Relaxed structures: amorphous As28Ge21Te29Se22

A learned potential made each cell by melting and quenching, and DFT then relaxed it at 0 K.

A cell of the glass, with its volume free (28 As, 21 Ge, 22 Se and 29 Te atoms), relaxed in r2SCAN+rVV10:
100
Lattice="14.5345 0 0 0 14.5345 0 0 0 14.5345" pbc="T T T"
Se 11.056 9.765 0.141
As 8.174 11.454 0.139
Se 0.464 9.694 0.2
Te 5.872 4.478 0.403
Te 13.014 2.425 0.808
As 7.893 0.877 0.99
Te 13.746 6.38 0.957
Te 5.729 11.118 1.043
Ge 13.013 8.865 1.19
Se 8.056 7.843 1.293
Se 13.216 12.879 1.481
Te 4.127 7.261 1.696
Te 3.612 1.336 1.808
Ge 6.008 2.283 1.823
Te 10.176 4.287 1.8
As 9.838 0.112 2.329
Ge 6.136 8.851 2.284
As 9.311 12.176 2.277
As 0.706 13.138 2.789
Ge 8.413 6.038 2.86
Se 0.438 0.969 3.197
As 0.499 6.178 3.232
Se 2.339 10.196 3.161
Se 12.539 9.368 3.45
Ge 2.357 7.827 3.504
As 7.306 12.878 3.479
Te 7.08 2.708 4.116
As 6.406 5.234 4.13
Te 4.021 14.419 4.122
As 11.471 5.619 4.452
Ge 13.28 7.316 4.463
As 8.796 0.035 4.577
Se 6.314 9.019 4.652
As 9.571 7.19 4.76
As 14.466 12.221 5.049
Ge 1.835 0.894 5.155
As 2.167 11.184 5.328
Ge 7.114 11.214 5.275
Te 13.211 2.651 5.426
Te 10.955 13.295 5.463
Te 3.09 7.32 5.957
Te 7.912 5.767 6.256
Te 1.751 3.182 6.447
Se 5.359 12.276 6.494
Te 9.679 2.843 6.632
Ge 13.825 8.206 6.648
Se 0.626 13.944 6.575
Ge 11.579 0.989 6.72
As 11.753 4.521 6.674
Ge 1.509 9.264 6.712
As 8.884 10.795 6.984
Se 11.823 9.403 7.088
Te 4.504 3.672 7.201
Te 5.534 1.172 7.54
Se 13.854 6.289 8.142
Te 7.23 9.239 8.241
As 8.774 12.944 8.226
Se 12.553 12.145 8.382
As 5.243 10.957 8.514
Se 10.134 6.711 8.665
Te 12.508 0.145 9.046
Te 1.971 10.354 8.978
As 1.397 6.702 9.334
Ge 11.894 8.326 9.415
Se 4.722 7.05 9.48
Se 8.211 3.518 9.654
As 10.664 12.404 9.902
Ge 5.046 0.16 9.951
Te 12.174 3.43 10.099
Te 6.804 12.532 10.068
Se 2.909 13.611 10.174
Te 2.524 2.914 10.335
Ge 10.02 5.001 10.32
As 6.865 6.584 10.639
As 0.587 8.618 10.679
Se 10.168 10.014 10.77
As 4.402 8.986 10.882
As 6.387 4.137 11.103
Ge 1.156 5.01 11.102
Te 8.866 0.071 11.738
Se 14.307 0.626 12.136
As 5.544 1.314 12.104
As 13.504 4.425 12.106
Se 13.217 11.867 12.132
Te 12.819 7.374 12.254
Ge 2.071 14.496 12.274
As 2.452 8.548 12.359
Ge 11.945 9.827 12.447
As 3.27 2.097 12.714
Te 9.563 6.06 12.677
Te 6.198 8.098 12.654
Te 2.712 6.02 12.919
Ge 7.739 4.18 13.124
Se 5.291 13.717 13.278
As 0.161 2.64 13.397
Te 11.082 1.213 13.553
Ge 7.617 13.681 13.768
Se 2.115 12.744 13.927
Ge 14.424 11.918 14.183
Ge 9.161 2.695 14.459

A cell of the glass, with its volume free (28 As, 21 Ge, 22 Se and 29 Te atoms), relaxed in r2SCAN+rVV10:
100
Lattice="14.572 0 0 0 14.572 0 0 0 14.572" pbc="T T T"
Ge 11.628 9.551 0.633
As 6.133 5.364 1.06
As 11.498 2.385 1.23
Te 1.007 5.734 1.155
Se 5.906 0.085 1.373
Te 0.747 0.283 1.487
Te 11.567 5.003 1.481
Se 9.421 10.041 1.49
As 4.1 12.956 1.635
As 2.806 3.876 1.685
Se 5.894 7.69 1.807
As 9.279 1.562 1.998
As 7.592 13.106 2.118
As 9.503 7.7 2.188
Te 5.845 11.154 2.423
Te 13.052 8.453 2.522
Te 1.731 10.776 2.473
Te 11.938 12.881 2.84
As 2.536 8.271 2.902
Ge 1.411 2.288 2.953
Te 8.594 3.547 3.555
As 3.515 5.253 3.615
As 7.505 7.253 3.575
Ge 10.09 14.538 3.689
As 10.912 8.325 4.129
Se 14.337 3.609 4.195
As 6.589 2.114 4.38
Se 8.152 13.443 4.509
As 0.792 7.711 4.625
As 4.078 8.984 4.734
As 2.94 11.282 4.771
Te 2.952 1.409 4.93
Ge 4.585 3.491 4.907
Ge 1.36 5.332 4.897
Se 7.732 9.087 5.132
Te 11.597 11.519 5.175
Te 10.854 5.952 5.274
Te 0.665 13.589 5.283
Te 11.703 1.151 5.433
As 2.438 8.18 6.433
As 1.337 10.401 6.446
Ge 12.889 13.408 6.429
Ge 0.623 2.372 6.569
Ge 6.921 2.445 6.832
As 7.208 7.469 6.857
Te 13.089 8.261 7.319
Te 5.03 4.165 7.393
Te 1.41 4.796 7.427
Te 6.492 0.033 7.667
Te 9.023 3.637 7.771
As 11.143 6.596 7.801
Ge 10.745 1.726 7.858
Ge 1.206 13.454 7.936
Te 3.069 11.625 8.02
Te 9.698 10.693 8.074
Ge 9.174 8.111 8.268
Se 12.681 2.995 8.405
Te 5.33 8.525 8.358
As 13.556 12.81 8.676
Se 2.115 0.947 8.848
Se 10.277 14.454 9.18
Ge 13.757 8.419 9.832
As 7.954 11.671 9.759
Ge 5.781 0.523 10.121
As 1.562 9.206 10.129
Ge 6.863 9.511 10.243
As 4.368 2.588 10.322
Se 4.562 13.079 10.505
Ge 12.843 2.08 10.649
Se 8.531 7.803 10.551
Se 13.375 6.21 10.683
Ge 12.346 14.069 10.659
Te 6.589 3.924 10.762
Te 12.057 10.121 10.768
Te 2.887 5.893 10.975
Ge 1.59 1.197 11.268
Se 0.348 3.197 11.267
Se 1.147 11.239 11.342
Te 11.076 3.655 11.855
Se 9.085 11.62 11.893
Te 7.508 0.819 12.087
As 5.874 6.088 12.118
As 2.474 8.082 12.1
Se 5.525 9.784 12.207
Se 0.293 14.124 12.351
Se 3.577 1.697 12.464
Ge 5.449 12.169 12.542
Ge 13.882 10.319 12.573
Ge 13.149 6.661 13.02
As 7.668 13.061 13.218
Te 10.868 7.819 13.431
Se 0.286 8.306 13.636
As 10.115 2.117 13.752
Te 11.351 14.382 13.786
Ge 13.777 1.246 13.943
Se 4.4 5.443 13.865
Te 8 5.661 13.851
Se 3.536 12.349 13.949
As 13.571 4.591 14.395
Se 12.979 11.457 14.457

A cell of the glass, with its volume free (28 As, 21 Ge, 22 Se and 29 Te atoms), relaxed in r2SCAN+rVV10:
100
Lattice="14.4483 0 0 0 14.4483 0 0 0 14.4483" pbc="T T T"
Te 2.619 6.981 0.148
Te 5.84 9.746 0.17
As 10.111 10.561 0.202
Te 0.585 2.801 0.841
Ge 4.574 5.324 0.766
Ge 13.193 10.416 0.924
As 13.836 5.174 1.109
Te 10.827 0.029 1.303
Te 1.386 10.933 1.338
Te 9.583 8.224 1.375
Te 11.348 4.591 1.741
Se 8.057 12.33 2.217
As 13.339 14.361 2.174
Se 5.914 1.286 2.298
Ge 6.176 10.848 2.507
Te 13.267 8.126 2.887
Se 7.95 5.015 2.953
Te 4.112 12.228 3.234
Ge 1.491 3.271 3.339
Te 4.236 4.816 3.296
Te 9.623 1.426 3.418
As 0.356 5.868 3.355
Ge 1.017 9.465 3.43
Ge 7.525 14.334 3.432
Ge 6.377 3.321 3.493
Se 2.903 8.001 3.621
Te 13.391 2.028 3.815
Se 6.53 8.969 3.985
Te 13.26 12.504 4.061
Te 2.959 1.314 4.504
As 10.681 12.553 4.565
As 9.623 4.646 4.657
Se 10.441 10.202 4.729
As 13.035 5.347 5.022
Se 10.139 6.941 5.005
Se 6.738 2.651 5.733
Se 1.225 10.434 5.655
As 4.803 12.386 5.721
Ge 3.126 8.985 5.778
Ge 5.404 9.991 5.899
Te 7.142 13.534 5.889
Ge 8.44 10.354 6.191
As 13.484 1.181 6.31
As 6.767 6.306 6.42
Se 13.512 7.225 6.48
Ge 1.511 1.345 6.613
As 8.184 4.31 6.629
Ge 13.699 3.63 6.707
Ge 3.223 4.836 6.668
Ge 8.706 7.836 6.741
Ge 10.902 12.94 7.01
Se 10.136 0.778 7.102
As 13.271 12.395 7.712
Te 2.635 7.322 7.842
Se 1.394 3.471 7.973
Te 2.49 13.833 7.981
Se 11.877 4.131 8.162
Se 6.019 9.692 8.211
Se 9.426 11.567 8.243
Ge 12.222 6.474 8.348
Se 4.675 4.142 8.543
Te 12.198 10.167 8.648
As 6.395 5.776 8.795
Te 9.898 7.342 9.103
Ge 4.94 7.738 9.104
Ge 10.44 1.016 9.43
As 0.082 9.154 9.547
As 12.804 1.518 10.037
Te 13.877 13.52 10.109
Ge 3.798 0.025 10.199
Te 6.165 1.168 10.171
Se 13.622 6.996 10.214
Se 9.179 2.817 10.348
Te 3.94 11.933 10.769
As 7.351 13.31 10.794
As 9.764 13.805 11.104
Se 4.615 8.115 11.433
Se 8.405 10.104 11.402
As 12.264 11.59 11.361
Te 2.173 1.34 11.781
As 14.427 10.377 11.756
As 4.116 4.262 11.955
As 5.943 6.117 11.974
Te 12.156 4.426 12.154
As 9.691 1.538 12.348
Te 1.887 5.579 12.338
As 12.205 1.805 12.466
As 10.66 9.41 12.455
As 7.426 13.436 13.31
As 9.371 7.408 13.37
Te 13.437 8.6 13.404
As 3.653 12.11 13.364
Ge 7.892 11.004 13.527
Te 1.601 13.776 13.604
Te 7.88 3.974 13.743
Ge 10.294 5.128 13.839
Te 12.628 12.699 13.785
Se 5.178 13.858 13.98
Se 4.339 3.25 14.106
As 6.675 6.3 14.326

A cell of the glass, with its volume free (28 As, 21 Ge, 22 Se and 29 Te atoms), relaxed in r2SCAN+rVV10:
100
Lattice="14.5297 0 0 0 14.5297 0 0 0 14.5297" pbc="T T T"
Se 0.948 13.103 0.05
Se 4.278 11.318 0.18
Se 4.926 3.991 0.329
Ge 11.65 4.958 0.314
As 4.393 0.55 0.358
Ge 14.498 10.931 0.442
Se 12.333 7.291 0.616
Ge 0.163 7.018 0.939
Ge 11.392 12.865 0.921
Ge 3.107 13.104 1.193
As 13.96 2.018 1.255
Te 1.988 2.501 1.308
As 6.854 2.884 1.298
Ge 5.347 6.111 1.313
Te 1.664 9.16 1.282
As 7.793 13.51 1.424
As 7.105 9.697 1.546
As 9.624 9.548 1.829
Te 12.65 10.99 2.248
Te 10.791 4.031 2.586
Te 7.637 6.28 2.557
Se 3.464 6.652 2.707
Te 10.604 0.08 2.765
Te 5.62 1.075 2.752
As 6.885 11.762 2.922
Ge 2.427 4.528 2.974
Ge 13.281 3.477 3.118
Se 14.275 14.021 3.205
Te 0.093 5.762 3.385
As 6.45 8.418 3.52
As 9.159 11.11 3.744
Te 3.209 12.691 3.746
Te 10.222 7.809 3.917
As 1.583 0.164 4.581
Ge 12.359 14.113 4.635
Se 14.277 2.65 5.138
Te 3.376 3.349 5.07
As 8.323 9.16 5.062
Se 8.287 2.852 5.655
As 12.027 11.968 5.815
As 14.431 11.457 5.856
Ge 8.595 0.43 5.964
Te 11.416 5.032 6.025
Te 2.724 9.051 6.028
As 13.898 8.333 6.118
As 12.442 1.514 6.223
Se 2.417 5.246 6.524
Te 5.998 14.202 6.56
As 1.092 13.465 6.717
As 3.962 11.249 6.912
Te 6.632 6.135 6.951
Se 9.118 11.59 7.165
Ge 12.422 6.961 7.38
Se 6.03 10.198 7.473
Ge 7.801 3.93 7.691
As 13.769 0.095 7.846
As 13.804 10.061 7.808
Ge 4.321 5.432 7.943
Te 3.33 1.011 8.021
Se 10.504 8.303 8
Ge 7.026 12.287 8.017
Ge 10.969 12.886 7.992
Ge 1.581 9.462 8.318
Te 9.77 0.649 8.409
Ge 12.032 3.814 8.357
Te 0.75 1.915 9.102
Ge 4.36 3.191 9.056
Se 2.945 11.315 9.077
Se 9.644 4.444 9.283
Se 13.136 5.82 9.366
As 4 7.303 9.489
Ge 9.675 6.862 9.623
Se 1.617 7.43 9.617
Te 6.776 2.593 9.669
Te 10.962 11.814 10.471
Te 7.12 12.975 10.538
Te 7.506 7.887 10.566
Se 0.383 12.836 10.564
Te 2.983 3.696 11.2
As 4.482 5.904 11.482
Te 5.87 10.83 11.635
Ge 0.915 0.436 11.674
Te 11.064 7.055 11.822
Ge 13.071 12.352 11.933
Te 3.624 14.345 11.968
Te 10.387 0.019 12.099
As 3.458 11.715 12.426
As 10.308 4.391 12.81
As 3.188 7.554 12.812
As 8.613 7.545 12.948
Se 13.447 10.23 12.953
Se 8.095 5.171 13.239
As 7.165 1.754 13.596
Te 1.473 5.718 13.625
As 12.534 14.168 13.575
Se 9.6 1.86 13.948
Se 13.494 3.682 14.019
As 6.39 13.907 13.965
Se 5.202 7.823 14.178
Te 9.216 11.806 14.429

A cell of the glass, with its volume free (28 As, 21 Ge, 22 Se and 29 Te atoms), relaxed in r2SCAN+rVV10:
100
Lattice="14.5085 0 0 0 14.5085 0 0 0 14.5085" pbc="T T T"
Se 3.935 4.697 0.181
As 6.157 5.674 0.19
As 13.184 6.134 0.171
Ge 13.431 9.961 0.153
As 13.152 0.197 0.742
Se 6.41 12.227 0.907
As 5.536 7.968 1.035
As 14.372 7.979 1.297
Te 9.237 9.351 1.254
Te 0.871 3.498 1.35
Te 10.903 6.136 1.464
Se 12.125 11.37 1.598
Te 11.547 2.08 1.844
Se 4.51 1.252 2.016
Ge 4.596 3.615 2.193
Te 0.718 14.277 2.248
Se 6.793 4.533 2.277
As 2.768 11.338 2.517
As 3.688 7.572 2.651
As 7.404 8.079 2.654
Te 8.489 0.114 2.894
Ge 13.455 3.405 3.128
Ge 13.82 12.225 3.061
As 6.733 10.25 3.59
Ge 6.092 0.714 3.744
Ge 4.287 9.705 3.736
Se 0.897 10.545 3.747
As 9.389 2.441 3.789
Te 12.224 5.603 3.819
Se 3.227 4.295 4.038
As 4.609 6.232 4.503
Te 11.461 9.478 4.562
Te 12.419 13.552 4.751
Te 4.718 13.376 4.925
As 10.455 11.831 5.239
As 1.964 1.399 5.291
Te 6.571 2.721 5.373
Te 14.282 2.9 5.516
Se 0.699 6.89 5.938
Te 8.461 6.861 5.906
Te 7.74 9.625 5.94
Te 10.546 2.171 6.072
Ge 3.045 7.214 6.201
Te 3.602 9.743 6.25
Se 1.002 14.008 6.496
As 9.067 0.029 6.602
Ge 11.966 8.938 7.05
Te 14.273 10.244 7.162
Se 3.077 2.256 7.301
Ge 5.845 13.665 7.281
As 7.107 1.294 7.482
Se 12.107 6.601 7.533
Ge 11.094 12.02 7.681
Se 7.555 12.162 7.808
Se 3.953 5.832 7.918
Ge 14.411 6.736 8.223
Ge 2.267 0.292 8.34
As 13.421 12.408 8.351
Ge 7.924 6.766 8.456
Se 10.421 9.89 8.601
Se 11.971 0.878 8.766
Se 6.508 8.656 8.787
As 9.936 13.914 8.824
Te 6.586 4.607 9.045
Te 4.084 13.074 9.083
Te 0.106 4.42 9.393
Se 2.549 8.965 9.493
As 0.193 8.706 9.834
Ge 3.184 6.721 10.008
As 9.924 6.89 9.982
Te 10.215 4.28 10.116
Te 0.932 0.138 10.727
Ge 12.848 11.274 10.651
Te 4.597 2.411 10.834
Ge 12.811 0.738 10.98
As 7.205 1.681 11.075
Ge 6.371 8.375 11.103
As 7.872 4.084 11.265
As 1.641 5.287 11.296
As 7.026 12.541 11.355
Se 0.759 11.119 11.508
Te 5.211 10.634 11.699
Se 4.74 6.796 11.842
Ge 0.49 7.425 12.02
Se 12.097 13.266 12.034
Ge 1.568 2.331 12.156
Te 8.596 7.587 12.189
Te 12.377 2.826 12.541
As 12.577 7.011 12.501
Te 9.106 11.679 12.687
Se 11.9 9.274 12.977
As 3.798 1.631 13.175
Se 3.698 13.728 13.177
Ge 6.079 13.544 13.423
Te 7.3 1.352 13.662
As 0.503 11.698 13.785
Ge 14.391 1.91 13.989
As 1.743 7.736 14.244
As 7.429 10.36 14.177
Te 2.653 10.279 14.458

A cell of the glass, with its volume free (28 As, 21 Ge, 22 Se and 29 Te atoms), relaxed in r2SCAN+rVV10:
100
Lattice="14.5087 0 0 0 14.5087 0 0 0 14.5087" pbc="T T T"
Te 4.967 1.426 0.037
Te 0.991 6.177 0.241
As 3.556 5.892 0.719
Te 11.964 9.241 0.689
Te 14.22 13.079 0.665
Te 1.48 9.573 0.767
Te 11.021 5.003 1.046
Ge 9.8 10.67 0.959
Se 8.223 8.939 1.413
Ge 13.385 3.611 1.458
Se 4.812 11.303 1.717
As 3.141 0.766 1.807
Ge 5.517 3.138 1.923
Te 7.025 5.273 1.942
As 6.084 13.296 2.25
Ge 0.99 11.581 2.399
As 3.112 3.186 2.625
Te 10.047 12.502 2.789
Te 12.743 1.283 2.851
Te 3.735 6.455 3.235
As 13.979 7.216 3.343
Ge 3.229 12.137 3.318
Te 6.93 1.87 3.727
As 4.376 14.291 3.754
Te 13.972 4.664 3.858
Se 13.623 11.11 3.859
Ge 7.69 12.382 3.946
Se 7.303 10.088 4.461
Te 1.634 8.045 4.651
Se 10.783 8.697 4.728
Te 1.055 14.442 5.007
Te 3.178 2.751 5.199
As 5.696 3.58 5.299
As 12.734 1.793 5.378
As 3.068 10.841 5.435
As 10.781 5.1 5.505
Te 8.227 5.75 5.493
As 12.892 7.809 5.502
As 11.673 14.089 5.685
As 14.292 9.798 5.797
Se 10.39 2.647 5.873
Ge 5.437 10.34 5.928
Se 8.403 13.591 5.965
Se 5.384 7.975 6.288
As 13.785 12.919 6.252
Ge 9.778 9.776 6.695
Te 2.641 13.031 6.88
As 6.771 2.475 7.258
Se 5.185 0.638 7.535
Ge 8.98 7.303 7.495
As 3.74 5.243 7.661
Ge 6.804 13.369 7.715
Te 11.178 5.823 8.029
Se 6.011 11.165 8.08
Te 12.09 10.214 8.157
As 11.235 14.357 8.154
As 11.243 2.373 8.265
Ge 4.253 7.558 8.344
Se 0.738 3.178 8.457
Te 13.807 14.217 8.674
Te 0.424 7.275 8.869
As 2.365 9.109 8.893
Te 5.673 4.055 9.079
Ge 7.425 6.284 9.248
Ge 1.892 5.042 9.297
Se 8.153 13.51 9.698
As 9.387 2.547 9.942
Ge 13.527 2.721 10.143
Se 8.537 9.398 10.239
As 3.28 12.404 10.158
Se 5.665 7.587 10.25
Te 2.848 0.482 10.415
Ge 10.883 9.786 10.428
As 10.466 4.463 11.072
Se 3.021 9.073 11.232
Te 10.476 0.514 11.256
Se 3 4.875 11.406
As 8.559 5.918 11.404
Se 11.712 7.752 11.353
As 6.449 14.055 11.372
Te 14.202 10.839 11.544
Se 13.668 4.823 11.649
Ge 14.157 7.773 11.593
Se 5.258 11.991 11.555
Te 0.446 0.813 11.838
Se 11.041 11.705 11.896
As 2.242 11.192 12.104
As 6.77 4.549 12.458
As 7.668 9.496 12.467
Ge 1.14 4.444 12.831
Ge 9.094 11.36 13.22
Te 11.845 1.541 13.451
Se 8.027 2.832 13.533
Ge 10.31 3.663 13.465
Te 7.777 13.541 13.608
Se 1.245 2.248 13.783
As 8.848 7.74 13.868
Ge 6.766 6.393 14.136
Te 4.699 7.967 14.072
Ge 13.866 10.686 14.192
